Relaxed structures: P21212 Pd7Se4(100) on P63mc GaN(11-20)

1 cell of Pd7Se4(100) on 2 of GaN(11-20), with [001] along [1-100]; the film is strained by +3.7% and +0.7% in the plane and −3.8% along its normal. The learned potential PET-MAD placed the film on the substrate, for up to three pairs of terminations. DFT then relaxed up to 6 Å on each side of the interface, with the rest of the substrate held and the rest of the film rigid, and the same atoms of each slab alone.

The interface (48 Ga, 48 N, 28 Pd and 16 Se atoms), relaxed in r2SCAN+rVV10:
140
Lattice="0 5.512 0 -10.3655 0 0 0 0 44.8" pbc="T T F"
N -7.115 0.934 6.68
N -1.933 0.934 6.68
N -9.708 4.575 6.681
N -4.525 4.575 6.681
Ga -5.309 0.725 6.908
Ga -0.126 0.725 6.908
Ga -7.901 4.783 6.906
Ga -2.718 4.783 6.906
Ga -7.774 1.857 8.229
Ga -2.591 1.857 8.229
Ga -5.184 3.653 8.228
Ga -0.002 3.653 8.228
N -9.723 1.835 8.267
N -4.54 1.835 8.267
N -7.133 3.675 8.267
N -1.95 3.675 8.267
N -7.143 0.927 9.857
Ga -5.188 0.911 9.884
N -1.96 0.927 9.857
Ga -0.005 0.911 9.884
N -9.734 4.583 9.856
Ga -7.779 4.6 9.884
N -4.551 4.583 9.856
Ga -2.597 4.6 9.884
N -9.727 1.837 11.451
Ga -7.774 1.837 11.451
N -4.544 1.837 11.451
Ga -2.592 1.837 11.451
N -7.135 3.675 11.451
Ga -5.183 3.675 11.451
N -1.953 3.675 11.451
Ga 0 3.675 11.451
N -7.135 0.919 13.042
Ga -5.183 0.919 13.042
N -1.953 0.919 13.042
Ga 0 0.919 13.042
N -9.727 4.593 13.042
Ga -7.774 4.593 13.042
N -4.544 4.593 13.042
Ga -2.592 4.593 13.042
N -9.727 1.837 14.633
Ga -7.774 1.837 14.633
N -4.544 1.837 14.633
Ga -2.592 1.837 14.633
N -7.135 3.675 14.633
Ga -5.183 3.675 14.633
N -1.953 3.675 14.633
Ga 0 3.675 14.633
N -7.135 0.919 16.225
Ga -5.183 0.919 16.225
N -1.953 0.919 16.225
Ga 0 0.919 16.225
N -9.727 4.593 16.225
Ga -7.774 4.593 16.225
N -4.544 4.593 16.225
Ga -2.592 4.593 16.225
N -9.727 1.837 17.816
Ga -7.774 1.837 17.816
N -4.544 1.837 17.816
Ga -2.592 1.837 17.816
N -7.135 3.675 17.816
Ga -5.183 3.675 17.816
N -1.953 3.675 17.816
Ga 0 3.675 17.816
N -7.131 0.917 19.408
Ga -5.181 0.916 19.395
N -1.95 0.916 19.4
Ga 0 0.911 19.39
N -9.718 4.593 19.399
Ga -7.769 4.59 19.42
N -4.544 4.594 19.401
Ga -2.592 4.595 19.402
N -9.719 1.833 20.961
Ga -7.774 1.839 20.991
N -4.536 1.842 20.967
Ga -2.587 1.847 20.981
Ga -10.355 3.664 20.978
N -7.138 3.679 21.03
Ga -5.187 3.67 20.984
N -1.939 3.679 20.984
N -4.517 4.608 22.547
Ga -10.355 0.917 22.552
N -7.115 0.906 22.586
Ga -5.171 0.912 22.552
N -1.932 0.927 22.571
N -9.716 4.585 22.577
Ga -2.575 4.61 22.58
Ga -7.764 4.593 22.67
N -4.522 1.847 24.082
N -9.643 1.895 24.056
Ga -7.734 1.927 24.097
Ga -2.609 1.878 24.122
Ga -0.075 3.639 24.144
Ga -5.125 3.686 24.138
N -7.031 3.707 24.242
N -1.99 3.69 24.164
Pd -9.697 0.193 25.355
Pd -5.35 0.85 25.746
Pd -3.253 4.451 25.856
Se -1.671 0.893 26.197
Pd -7.289 2.921 26.429
Se -4.727 2.939 27.015
Se -9.616 3.978 27.027
Pd -9.509 1.591 27.596
Pd -1.604 2.941 27.623
Pd -5.85 4.861 27.956
Pd -3.547 1.027 28.121
Se -7.247 1.285 28.344
Pd -8.685 4.923 29.168
Se -2.186 4.76 29.256
Pd -0.721 1.154 29.712
Pd -6.708 3.03 29.981
Se -4.405 2.005 30.374
Pd -4.406 4.877 30.431
Se -9.64 2.999 30.461
Pd -2.19 3.026 31.024
Pd -8.317 1.128 31.307
Se -6.735 4.825 31.652
Pd -0.198 4.914 31.721
Pd -5.314 1.139 32.55
Se -1.583 1.255 32.645
Pd -3.104 4.884 32.967
Pd -7.295 2.999 33.252
Pd -9.628 1.21 33.809
Se -4.599 3.154 33.755
Se -9.627 3.859 33.793
Pd -1.55 3.016 34.37
Pd -5.891 5 34.643
Pd -3.649 1.323 35.01
Se -7.47 1.258 35.1
Se -2.192 4.974 35.801
Pd -8.847 4.713 35.939
Pd -0.511 1.089 36.31
Pd -6.668 3.189 36.577
Pd -4.427 5.062 37.049
Se -4.409 2.14 37.226
Pd -2.131 3.011 37.248
Se -9.94 3.05 37.429
Pd -8.251 1.231 37.594
Se -6.624 5.023 38.146

The strained slab of P21212 Pd7Se4(100) alone (28 Pd and 16 Se atoms), relaxed in r2SCAN+rVV10:
44
Lattice="0 5.512 0 -10.3655 0 0 0 0 25.92" pbc="T T F"
Pd -0.489 4.545 6.753
Se -1.356 1.323 6.89
Pd -5.248 1.025 7.179
Pd -3.01 5.078 7.434
Pd -7.148 2.778 7.875
Se -4.409 3.1 8.037
Pd -9.634 1.138 8.305
Se -9.356 3.642 8.3
Pd -1.65 2.939 8.699
Pd -5.771 4.795 9.138
Pd -3.596 1.172 9.526
Se -7.343 1.067 9.585
Se -2.206 4.74 10.372
Pd -8.851 4.789 10.406
Pd -0.703 1.101 10.732
Pd -6.776 3.024 11.064
Se -4.447 2.152 11.606
Pd -4.414 4.795 11.617
Se -9.712 2.894 11.674
Pd -2.146 3 12.177
Pd -8.273 1.102 12.46
Se -6.692 4.799 12.804
Pd -0.154 4.888 12.873
Pd -5.271 1.113 13.703
Se -1.539 1.229 13.797
Pd -3.06 4.858 14.12
Pd -7.252 2.973 14.405
Se -4.556 3.128 14.908
Se -9.583 3.833 14.946
Pd -9.585 1.184 14.962
Pd -1.506 2.99 15.522
Pd -5.847 4.974 15.796
Pd -3.605 1.296 16.162
Se -7.426 1.232 16.253
Se -2.149 4.948 16.953
Pd -8.803 4.687 17.092
Pd -0.467 1.063 17.463
Pd -6.625 3.163 17.729
Pd -4.384 5.036 18.202
Se -4.365 2.114 18.379
Pd -2.087 2.985 18.401
Se -9.897 3.024 18.582
Pd -8.207 1.205 18.747
Se -6.58 4.997 19.299

The interface (48 Ga, 48 N, 28 Pd and 16 Se atoms), relaxed in r2SCAN+rVV10:
140
Lattice="0 5.512 0 -10.3655 0 0 0 0 44.8" pbc="T T F"
N -7.115 0.934 6.763
N -1.933 0.934 6.763
N -9.708 4.575 6.764
N -4.525 4.575 6.764
Ga -5.309 0.725 6.992
Ga -0.126 0.725 6.992
Ga -7.901 4.783 6.99
Ga -2.718 4.783 6.99
Ga -7.774 1.857 8.312
Ga -2.591 1.857 8.312
Ga -5.184 3.653 8.312
Ga -0.002 3.653 8.312
N -9.723 1.835 8.351
N -4.54 1.835 8.351
N -7.133 3.675 8.351
N -1.95 3.675 8.351
N -7.143 0.927 9.94
N -1.96 0.927 9.94
N -9.734 4.583 9.94
N -4.551 4.583 9.94
Ga -5.188 0.911 9.968
Ga -0.005 0.911 9.968
Ga -7.779 4.6 9.968
Ga -2.597 4.6 9.968
N -9.727 1.837 11.535
Ga -7.774 1.837 11.535
N -4.544 1.837 11.535
Ga -2.592 1.837 11.535
N -7.135 3.675 11.535
Ga -5.183 3.675 11.535
N -1.953 3.675 11.535
Ga 0 3.675 11.535
N -7.135 0.919 13.126
Ga -5.183 0.919 13.126
N -1.953 0.919 13.126
Ga 0 0.919 13.126
N -9.727 4.593 13.126
Ga -7.774 4.593 13.126
N -4.544 4.593 13.126
Ga -2.592 4.593 13.126
N -9.727 1.837 14.717
Ga -7.774 1.837 14.717
N -4.544 1.837 14.717
Ga -2.592 1.837 14.717
N -7.135 3.675 14.717
Ga -5.183 3.675 14.717
N -1.953 3.675 14.717
Ga 0 3.675 14.717
N -7.135 0.919 16.308
Ga -5.183 0.919 16.308
N -1.953 0.919 16.308
Ga 0 0.919 16.308
N -9.727 4.593 16.308
Ga -7.774 4.593 16.308
N -4.544 4.593 16.308
Ga -2.592 4.593 16.308
N -9.727 1.837 17.899
Ga -7.774 1.837 17.899
N -4.544 1.837 17.899
Ga -2.592 1.837 17.899
N -7.135 3.675 17.899
Ga -5.183 3.675 17.899
N -1.953 3.675 17.899
Ga 0 3.675 17.899
Ga -10.362 0.916 19.481
N -7.131 0.925 19.5
Ga -5.183 0.923 19.5
N -1.95 0.916 19.476
N -9.72 4.596 19.478
Ga -7.771 4.599 19.491
N -4.542 4.598 19.487
Ga -2.591 4.598 19.47
N -1.941 3.667 21.032
N -9.709 1.833 21.057
N -4.551 1.838 21.104
Ga -2.598 1.845 21.05
Ga -7.762 1.851 21.093
Ga -10.353 3.663 21.055
N -7.131 3.692 21.088
Ga -5.188 3.676 21.064
Ga -10.346 0.896 22.642
N -1.921 0.899 22.597
N -9.701 4.586 22.639
N -4.523 4.618 22.648
Ga -2.579 4.602 22.607
N -7.128 0.941 22.716
Ga -5.18 0.923 22.74
Ga -7.76 4.621 22.701
Ga -5.168 3.603 24.131
N -1.922 3.657 24.119
N -9.742 1.817 24.207
Ga -2.528 1.822 24.18
Ga -0.013 3.62 24.171
N -7.061 3.672 24.215
N -4.431 1.823 24.273
Ga -7.83 1.903 24.256
Pd -2.766 4.65 25.757
Pd -0.678 1.069 25.877
Se -9.5 4.59 26.243
Pd -4.749 2.54 26.375
Pd -6.975 4.37 26.411
Se -7.105 1.543 26.617
Se -2.199 2.536 27.01
Pd -9.354 2.537 27.58
Pd -3.336 0.617 27.907
Se -4.855 4.257 28.094
Pd -0.965 4.435 28.09
Pd -6.262 0.531 28.872
Se -9.954 0.737 29.184
Pd -8.431 4.367 29.437
Pd -4.304 2.515 29.747
Se -7.033 2.521 30.213
Se -1.931 3.479 30.23
Pd -1.862 0.71 30.285
Pd -9.996 2.552 30.838
Pd -5.769 4.447 31.118
Pd -8.012 0.66 31.531
Se -4.191 0.754 31.458
Pd -2.769 4.443 32.355
Se -9.403 4.329 32.461
Pd -0.565 0.697 32.778
Pd -4.744 2.578 33.062
Se -7.061 1.712 33.592
Se -2.054 2.43 33.577
Pd -7.067 4.355 33.607
Pd -9.376 2.537 34.147
Pd -3.341 0.591 34.487
Pd -1.089 4.266 34.825
Se -4.899 4.312 34.91
Se -10.025 0.641 35.63
Pd -6.253 0.841 35.709
Pd -8.443 4.387 36.001
Pd -4.132 2.446 36.457
Pd -1.866 0.523 36.89
Se -1.827 3.453 37.039
Pd -9.934 2.475 37.229
Se -7.257 2.633 37.208
Pd -5.628 4.475 37.555
Pd -7.905 0.481 38.015
Se -3.996 0.666 38.082

The strained slab of P21212 Pd7Se4(100) alone (28 Pd and 16 Se atoms), relaxed in r2SCAN+rVV10:
44
Lattice="0 5.512 0 -10.3655 0 0 0 0 25.6" pbc="T T F"
Se -9.108 4.265 6.558
Pd -0.421 0.427 6.993
Pd -2.88 4.407 6.982
Pd -4.967 2.627 7.518
Se -1.703 2.447 7.594
Se -7.134 1.547 7.691
Pd -7.076 4.585 7.857
Pd -9.423 2.51 8.212
Pd -3.188 0.913 8.701
Se -4.697 4.524 8.971
Pd -0.941 4.399 9.078
Pd -6.196 0.817 9.869
Se -9.969 0.817 9.97
Pd -8.449 4.447 10.254
Pd -4.199 2.655 10.594
Pd -1.848 0.802 11.132
Se -1.872 3.444 11.131
Se -7.076 2.674 11.157
Pd -9.935 2.609 11.695
Pd -5.707 4.504 11.975
Se -4.13 0.811 12.314
Pd -7.95 0.717 12.388
Pd -2.708 4.501 13.212
Se -9.342 4.386 13.318
Pd -0.503 0.754 13.635
Pd -4.682 2.635 13.919
Se -6.999 1.77 14.449
Se -1.993 2.488 14.434
Pd -7.006 4.412 14.464
Pd -9.315 2.594 15.004
Pd -3.28 0.648 15.344
Pd -1.028 4.324 15.682
Se -4.838 4.369 15.767
Se -9.964 0.698 16.487
Pd -6.192 0.898 16.566
Pd -8.382 4.444 16.858
Pd -4.071 2.503 17.314
Pd -1.805 0.58 17.747
Se -1.766 3.511 17.896
Pd -9.873 2.532 18.086
Se -7.196 2.691 18.065
Pd -5.567 4.532 18.412
Pd -7.844 0.539 18.871
Se -3.934 0.723 18.938

The interface (48 Ga, 48 N, 28 Pd and 16 Se atoms), relaxed in r2SCAN+rVV10:
140
Lattice="0 5.512 0 -10.3655 0 0 0 0 46.08" pbc="T T F"
N -7.115 0.934 7.103
N -1.933 0.934 7.103
N -9.708 4.575 7.103
N -4.525 4.575 7.103
Ga -5.309 0.725 7.331
Ga -0.126 0.725 7.331
Ga -7.901 4.783 7.329
Ga -2.718 4.783 7.329
N -9.723 1.835 8.69
N -4.54 1.835 8.69
Ga -7.774 1.857 8.652
Ga -2.591 1.857 8.652
N -7.133 3.675 8.69
Ga -5.184 3.653 8.651
N -1.95 3.675 8.69
Ga -0.002 3.653 8.651
N -7.143 0.927 10.279
Ga -5.188 0.911 10.307
N -1.96 0.927 10.279
Ga -0.005 0.911 10.307
N -9.734 4.583 10.279
Ga -7.779 4.6 10.307
N -4.551 4.583 10.279
Ga -2.597 4.6 10.307
N -9.727 1.837 11.874
Ga -7.774 1.837 11.874
N -4.544 1.837 11.874
Ga -2.592 1.837 11.874
N -7.135 3.675 11.874
Ga -5.183 3.675 11.874
N -1.953 3.675 11.874
Ga 0 3.675 11.874
N -7.135 0.919 13.465
Ga -5.183 0.919 13.465
N -1.953 0.919 13.465
Ga 0 0.919 13.465
N -9.727 4.593 13.465
Ga -7.774 4.593 13.465
N -4.544 4.593 13.465
Ga -2.592 4.593 13.465
N -9.727 1.837 15.056
Ga -7.774 1.837 15.056
N -4.544 1.837 15.056
Ga -2.592 1.837 15.056
N -7.135 3.675 15.056
Ga -5.183 3.675 15.056
N -1.953 3.675 15.056
Ga 0 3.675 15.056
N -7.135 0.919 16.648
Ga -5.183 0.919 16.648
N -1.953 0.919 16.648
Ga 0 0.919 16.648
N -9.727 4.593 16.648
Ga -7.774 4.593 16.648
N -4.544 4.593 16.648
Ga -2.592 4.593 16.648
N -9.727 1.837 18.239
Ga -7.774 1.837 18.239
N -4.544 1.837 18.239
Ga -2.592 1.837 18.239
N -7.135 3.675 18.239
Ga -5.183 3.675 18.239
N -1.953 3.675 18.239
Ga 0 3.675 18.239
Ga -10.363 0.915 19.82
N -7.132 0.923 19.837
Ga -5.183 0.922 19.837
N -1.95 0.918 19.816
N -9.72 4.595 19.817
Ga -7.772 4.597 19.83
N -4.544 4.598 19.827
Ga -2.591 4.599 19.815
N -9.713 1.834 21.399
N -4.55 1.832 21.442
Ga -2.595 1.849 21.391
Ga -7.766 1.85 21.426
N -7.126 3.688 21.425
Ga -5.18 3.672 21.404
N -1.953 3.677 21.379
Ga -0.003 3.663 21.392
N -1.931 0.904 22.95
Ga -10.359 0.888 22.978
N -7.128 0.937 23.047
N -9.697 4.586 22.966
Ga -7.768 4.62 23.027
N -4.528 4.606 23.007
Ga -2.572 4.603 23
Ga -5.178 0.907 23.069
Ga -5.214 3.554 24.435
N -9.75 1.803 24.549
Ga -2.531 1.933 24.463
Ga -0.045 3.61 24.477
N -7.088 3.661 24.549
N -1.902 3.692 24.486
N -4.428 1.821 24.594
Ga -7.846 1.887 24.581
Pd -0.572 1.008 26.2
Se -9.466 4.53 26.552
Pd -4.71 2.435 26.704
Pd -6.937 4.346 26.714
Se -7.06 1.491 26.907
Se -2.194 2.48 27.187
Pd -9.259 2.48 27.886
Pd -3.159 0.512 28.06
Pd -0.931 4.356 28.303
Se -4.722 4.195 28.376
Pd -6.18 0.44 29.104
Se -9.896 0.626 29.438
Pd -8.344 4.281 29.724
Pd -4.229 2.391 29.966
Pd -1.794 0.614 30.508
Se -6.942 2.423 30.47
Se -1.856 3.374 30.466
Pd -9.91 2.428 31.097
Pd -5.674 4.348 31.359
Se -4.096 0.655 31.698
Pd -7.917 0.561 31.771
Pd -2.675 4.345 32.596
Se -9.309 4.23 32.702
Pd -0.47 0.598 33.019
Pd -4.649 2.479 33.303
Se -6.991 1.565 33.853
Se -1.846 2.409 33.872
Pd -7.019 4.222 33.862
Pd -9.298 2.394 34.448
Pd -3.196 0.577 34.75
Se -4.756 4.253 35.027
Pd -0.909 4.332 35.092
Pd -6.097 0.649 35.9
Se -9.832 0.583 36.114
Pd -8.266 4.199 36.337
Pd -4.228 2.525 36.767
Se -1.881 3.48 37.183
Pd -1.827 0.546 37.256
Pd -10.069 2.557 37.52
Se -6.75 2.717 37.456
Pd -8.037 0.789 37.983
Pd -5.691 4.835 38.145
Se -3.872 0.925 38.674
Pd -3.279 4.021 39.016

The strained slab of P21212 Pd7Se4(100) alone (28 Pd and 16 Se atoms), relaxed in r2SCAN+rVV10:
44
Lattice="0 5.512 0 -10.3655 0 0 0 0 25.92" pbc="T T F"
Se -9.152 4.466 6.512
Pd -0.447 0.663 7.026
Se -2.098 2.518 7.268
Pd -4.698 2.472 7.38
Se -6.999 1.616 7.486
Pd -6.993 4.548 7.652
Pd -9.288 2.629 8.076
Pd -3.075 0.574 8.373
Pd -1.033 4.227 8.734
Se -4.718 4.403 8.867
Se -9.963 0.715 9.616
Pd -6.211 0.744 9.673
Pd -8.434 4.388 10.044
Pd -4.151 2.454 10.334
Pd -1.785 0.666 10.842
Se -7.088 2.593 10.949
Se -1.82 3.31 10.863
Pd -9.876 2.431 11.441
Pd -5.645 4.382 11.73
Pd -7.888 0.595 12.143
Se -4.067 0.689 12.07
Pd -2.646 4.379 12.968
Se -9.28 4.264 13.073
Pd -0.441 0.632 13.391
Pd -4.62 2.513 13.675
Se -6.962 1.6 14.225
Se -1.817 2.443 14.244
Pd -6.99 4.256 14.234
Pd -9.269 2.429 14.82
Pd -3.168 0.612 15.122
Se -4.727 4.288 15.399
Pd -0.88 4.367 15.464
Pd -6.069 0.683 16.272
Se -9.803 0.618 16.486
Pd -8.237 4.234 16.709
Pd -4.199 2.56 17.139
Pd -1.798 0.58 17.628
Se -1.852 3.514 17.555
Se -6.721 2.751 17.828
Pd -10.04 2.591 17.892
Pd -8.009 0.824 18.355
Pd -5.662 4.869 18.517
Se -3.843 0.959 19.046
Pd -3.25 4.055 19.388
